Relaxed point defects in Cd2TeS (P3m1)

Each is one defect in a periodic cell, named by the atoms that it adds and removes. Nearby atoms may have rearranged, and its site needn't be the most stable one. Unless it was free, the lattice is the bulk crystal's, which may come from another functional.

Cd in place of one Te atom (Cd25S12Te11, charge -1, atomic moments summing to 0.5 μB), relaxed in r2SCAN+rVV10:
48
Lattice="8.733 0 -7.1687 -4.3665 7.563 -7.1687 4.3665 7.563 7.1687" pbc="T T T"
Cd 6.004 6.362 -11.448
Cd 2.994 6.722 -11.386
Te 6.526 3.917 -10.062
Te 0.408 7.473 -10.136
Te 6.316 11.112 -10.094
Cd 4.727 7.81 -9.371
Cd 0.069 7.562 -7.3
Cd 2.188 3.833 -7.153
Cd 6.47 3.802 -7.218
Cd 6.497 11.29 -7.223
Cd 8.615 7.5 -7.13
Cd 2.213 11.303 -7.06
Cd 4.336 7.544 -6.799
S 8.678 2.472 -6.729
S -2.165 6.317 -6.736
S 6.595 13.834 -6.641
S 4.339 2.513 -6.458
S -0.013 10.047 -6.477
S 8.69 10.047 -6.486
S 2.086 6.287 -6.275
S 6.582 6.179 -6.23
S 4.385 10.181 -6.232
Cd 8.502 2.086 -4.249
Cd 4.397 2.505 -3.905
Cd -0.041 10.022 -3.93
Cd 8.684 10.121 -3.929
Cd 6.524 6.219 -3.704
Cd 1.964 6.375 -3.749
Cd 4.557 10.315 -3.718
Te 2.184 3.755 -2.83
Te -0.418 7.49 -2.82
Te 8.769 7.593 -2.812
Te 4.292 7.662 -2.801
Te 2.129 11.359 -2.848
Te 6.735 11.749 -2.803
Te 6.652 3.645 -2.735
Cd 2.18 3.744 -0.005
Cd 4.343 7.544 0.035
Cd 8.755 7.564 0.018
Cd 2.133 11.307 -0.022
S 2.125 6.268 0.644
S 4.354 10.099 0.634
S 6.564 6.299 0.654
Cd 2.109 6.13 3.191
Cd 6.809 6.344 3.191
Cd 4.309 10.13 3.176
Te 4.409 7.486 4.067
Cd 4.354 7.522 6.868

Te in place of one Cd atom (Cd47S24Te25, charge +2), relaxed in r2SCAN+rVV10:
96
Lattice="0 0 14.3374 13.0995 7.563 0 0 15.126 0" pbc="T T T"
Cd 6.55 18.895 0.005
Cd 10.899 18.875 0.006
S 13.075 10.066 0.415
S 2.172 6.274 0.645
S 8.727 10.078 0.637
S 10.901 13.84 0.642
S 2.156 13.86 0.64
S 10.911 21.419 0.645
S 4.341 2.517 0.652
S 6.54 6.293 0.672
S 4.354 10.074 0.7
S 6.531 13.859 0.671
S 8.72 17.634 0.707
S 13.09 17.627 0.673
Cd 10.859 6.298 3.144
Cd 2.183 6.359 3.142
Cd 8.699 10.029 3.134
Cd 2.242 13.869 3.135
Cd 10.945 13.917 3.137
Cd 4.414 17.614 3.15
Cd 6.564 6.313 3.185
Cd 0.022 10.066 3.188
Cd 4.377 10.101 3.225
Cd 6.544 13.89 3.185
Cd 8.747 17.651 3.233
Te 0.037 2.542 3.338
Te 6.535 3.794 4.347
Te 4.369 7.551 4.342
Te 2.174 11.384 4.344
Te 6.594 11.36 4.337
Te 8.759 15.098 4.344
Te 10.955 18.931 4.341
Te 0.011 7.55 4.356
Te 8.741 7.566 4.364
Te 4.361 15.135 4.361
Te 2.275 3.833 4.512
Te 10.877 11.363 4.473
Te 0.002 15.078 4.477
Cd 8.716 7.547 7.203
Cd 4.373 7.559 7.173
Cd 2.172 11.314 7.174
Cd 6.524 11.344 7.168
Cd 4.362 15.11 7.199
Cd 8.704 15.125 7.176
Cd 13.094 15.121 7.196
Cd 6.559 18.904 7.181
Cd 10.908 18.874 7.172
Cd 10.895 11.339 7.439
Cd 13.09 22.663 7.444
Cd 2.201 3.783 7.458
S 6.542 6.293 7.845
S 4.359 10.075 7.832
S 8.703 10.069 7.844
S 2.189 13.84 7.848
S 6.538 13.856 7.842
S 10.901 13.875 7.839
S 8.728 17.637 7.841
S 13.092 17.633 7.844
S 10.893 21.402 7.845
S 2.184 6.32 7.861
S 13.097 10.077 7.897
S 4.388 17.628 7.86
Cd 6.542 6.301 10.377
Cd 2.201 6.365 10.403
Cd 0.002 10.102 10.376
Cd 4.37 10.095 10.363
Cd 8.685 10.074 10.387
Cd 2.227 13.839 10.389
Cd 6.565 13.868 10.374
Cd 10.909 13.925 10.378
Cd 4.427 17.631 10.401
Cd 8.741 17.653 10.377
Cd 10.882 21.398 10.387
Cd 0.007 2.53 10.478
Te 10.88 11.375 11.438
Te 0.004 15.088 11.443
Te 2.231 3.809 11.452
Te 0 7.581 11.511
Te 4.391 7.589 11.526
Te 8.727 7.562 11.508
Te 2.189 11.33 11.521
Te 6.534 11.359 11.518
Te 4.383 15.119 11.518
Te 8.723 15.142 11.523
Te 6.577 18.921 11.53
Te 10.918 18.897 11.529
Cd 2.184 3.773 14.249
Cd 10.874 11.344 14.235
Cd 13.08 22.645 14.241
Cd 8.71 7.541 14.313
Cd 4.362 7.562 14.336
Cd 2.174 11.314 14.332
Cd 6.516 11.338 14.33
Cd 4.358 15.111 14.323
Cd 8.706 15.126 14.336
Cd 13.085 15.117 14.317
